Relaxed structures: ZrNi4Ag

In ZrNi4Ag, one Ag atom in 4 was replaced by Cu or Au. All runs used one cell of 24 atoms, in which the atoms and the lattice relaxed.

ZrNi4Ag (F-43m), relaxed in r2SCAN+rVV10+SOC:
{"group": "F-43m", "cell": {"a": 6.753}, "sites": [["Ag", "4c", 0.25, 0.25, 0.25], ["Ni", "16e", 0.1244, 0.1244, 0.6244], ["Zr", "4a", 0, 0, 0]]}

ZrNi4Ag (F-43m), relaxed in HSE06:
{"group": "F-43m", "cell": {"a": 6.777}, "sites": [["Ag", "4c", 0.25, 0.25, 0.25], ["Ni", "16e", 0.1245, 0.1245, 0.6245], ["Zr", "4a", 0, 0, 0]]}

ZrNi4Ag (F-43m), relaxed in HSEsol:
{"group": "F-43m", "cell": {"a": 6.707}, "sites": [["Ag", "4c", 0.25, 0.25, 0.25], ["Ni", "16e", 0.1244, 0.1244, 0.6244], ["Zr", "4a", 0, 0, 0]]}

Cu substituting for Ag in ZrNi4Ag (F-43m), 1 in 4, relaxed in r2SCAN:
{"group": "P-43m", "cell": {"a": 6.75}, "sites": [["Ag", "3c", 0, 0.5, 0.5], ["Cu", "1a", 0, 0, 0], ["Ni", "4e", 0.3742, 0.3742, 0.3742], ["Ni", "12i", 0.1245, 0.1245, 0.3718], ["Zr", "4e", 0.2466, 0.2466, 0.7534]]}

Cu substituting for Ag in ZrNi4Ag (F-43m), 1 in 4, relaxed in PBEsol:
{"group": "P-43m", "cell": {"a": 6.718}, "sites": [["Ag", "3c", 0, 0.5, 0.5], ["Cu", "1a", 0, 0, 0], ["Ni", "4e", 0.3743, 0.3743, 0.3743], ["Ni", "12i", 0.1245, 0.1245, 0.3721], ["Zr", "4e", 0.2468, 0.2468, 0.7532]]}

Cu substituting for Ag in ZrNi4Ag (F-43m), 1 in 4, relaxed in r2SCAN+rVV10+SOC:
{"group": "P-43m", "cell": {"a": 6.726}, "sites": [["Ag", "3c", 0, 0.5, 0.5], ["Cu", "1a", 0, 0, 0], ["Ni", "4e", 0.3742, 0.3742, 0.3742], ["Ni", "12i", 0.1245, 0.1245, 0.3719], ["Zr", "4e", 0.2467, 0.2467, 0.7533]]}

Cu substituting for Ag in ZrNi4Ag (F-43m), 1 in 4, relaxed in HSE06:
{"group": "P-43m", "cell": {"a": 6.751}, "sites": [["Ag", "3c", 0, 0.5, 0.5], ["Cu", "1a", 0, 0, 0], ["Ni", "4e", 0.3743, 0.3743, 0.3743], ["Ni", "12i", 0.1244, 0.1244, 0.3721], ["Zr", "4e", 0.2466, 0.2466, 0.7534]]}

Cu substituting for Ag in ZrNi4Ag (F-43m), 1 in 4, relaxed in HSEsol:
{"group": "P-43m", "cell": {"a": 6.681}, "sites": [["Ag", "3c", 0, 0.5, 0.5], ["Cu", "1a", 0, 0, 0], ["Ni", "4e", 0.3742, 0.3742, 0.3742], ["Ni", "12i", 0.1245, 0.1245, 0.3721], ["Zr", "4e", 0.2467, 0.2467, 0.7533]]}

Au substituting for Ag in ZrNi4Ag (F-43m), 1 in 4, relaxed in r2SCAN:
{"group": "P-43m", "cell": {"a": 6.777}, "sites": [["Ag", "3c", 0, 0.5, 0.5], ["Au", "1a", 0, 0, 0], ["Ni", "4e", 0.3746, 0.3746, 0.3746], ["Ni", "12i", 0.126, 0.126, 0.375], ["Zr", "4e", 0.2489, 0.2489, 0.7511]]}

Au substituting for Ag in ZrNi4Ag (F-43m), 1 in 4, relaxed in PBEsol:
{"group": "P-43m", "cell": {"a": 6.744}, "sites": [["Ag", "3c", 0, 0.5, 0.5], ["Au", "1a", 0, 0, 0], ["Ni", "4e", 0.3746, 0.3746, 0.3746], ["Ni", "12i", 0.1258, 0.1258, 0.375], ["Zr", "4e", 0.2491, 0.2491, 0.7509]]}

Au substituting for Ag in ZrNi4Ag (F-43m), 1 in 4, relaxed in r2SCAN+rVV10+SOC:
{"group": "P-43m", "cell": {"a": 6.752}, "sites": [["Ag", "3c", 0, 0.5, 0.5], ["Au", "1a", 0, 0, 0], ["Ni", "4e", 0.3746, 0.3746, 0.3746], ["Ni", "12i", 0.1259, 0.1259, 0.3749], ["Zr", "4e", 0.2489, 0.2489, 0.7511]]}

Au substituting for Ag in ZrNi4Ag (F-43m), 1 in 4, relaxed in HSE06:
{"group": "P-43m", "cell": {"a": 6.776}, "sites": [["Ag", "3c", 0, 0.5, 0.5], ["Au", "1a", 0, 0, 0], ["Ni", "4e", 0.3747, 0.3747, 0.3747], ["Ni", "12i", 0.1259, 0.1259, 0.3751], ["Zr", "4e", 0.2485, 0.2485, 0.7515]]}

Au substituting for Ag in ZrNi4Ag (F-43m), 1 in 4, relaxed in HSEsol:
{"group": "P-43m", "cell": {"a": 6.707}, "sites": [["Ag", "3c", 0, 0.5, 0.5], ["Au", "1a", 0, 0, 0], ["Ni", "4e", 0.3746, 0.3746, 0.3746], ["Ni", "12i", 0.1259, 0.1259, 0.375], ["Zr", "4e", 0.2488, 0.2488, 0.7512]]}
